Relaxed structures from a DFT study of the gas-phase ligand exchange Cu(iPr-amd) + Al(CH3)3 → Cu(CH3) + Al(iPr-amd)(CH3)2; iPr-amd: N,N'-diisopropylacetamidinate

They can include metastable forms and fragments. Learned potentials proposed many of the starting structures.

An intermediate (1 Al, 11 C, 1 Cu, 26 H and 2 N atoms, singlet), relaxed in ωB97X-D3(BJ):
41
pbc="F F F"
Cu 0.863 0.755 1.674
C 1.068 0.146 -2.458
H 0.143 0.063 -3.044
H 1.722 -0.695 -2.737
H 1.572 1.071 -2.751
C 0.765 0.11 -0.971
N -0.072 -0.818 -0.478
C -0.499 -1.941 -1.335
H 0.01 -1.871 -2.304
C -0.07 -3.279 -0.727
H -0.33 -4.108 -1.405
H 1.019 -3.292 -0.567
H -0.558 -3.46 0.239
C -2.002 -1.875 -1.619
H -2.264 -0.918 -2.097
H -2.308 -2.695 -2.287
H -2.593 -1.961 -0.695
N 1.322 0.982 -0.151
C 2.096 2.141 -0.597
H 2.754 1.868 -1.44
C 1.166 3.278 -1.028
H 1.738 4.168 -1.34
H 0.52 2.971 -1.865
H 0.51 3.56 -0.189
C 3.001 2.579 0.554
H 3.659 1.755 0.869
H 3.629 3.436 0.263
H 2.394 2.891 1.423
Al -1.094 -0.51 1.181
C -1.795 -2.149 2.019
H -0.999 -2.815 2.395
H -2.396 -1.852 2.896
H -2.455 -2.756 1.378
C -2.326 0.976 0.786
H -1.815 1.804 0.264
H -3.155 0.648 0.135
H -2.781 1.398 1.699
C -0.045 0.119 3.267
H -1.118 0.23 3.492
H 0.282 -0.855 3.662
H 0.443 0.901 3.888
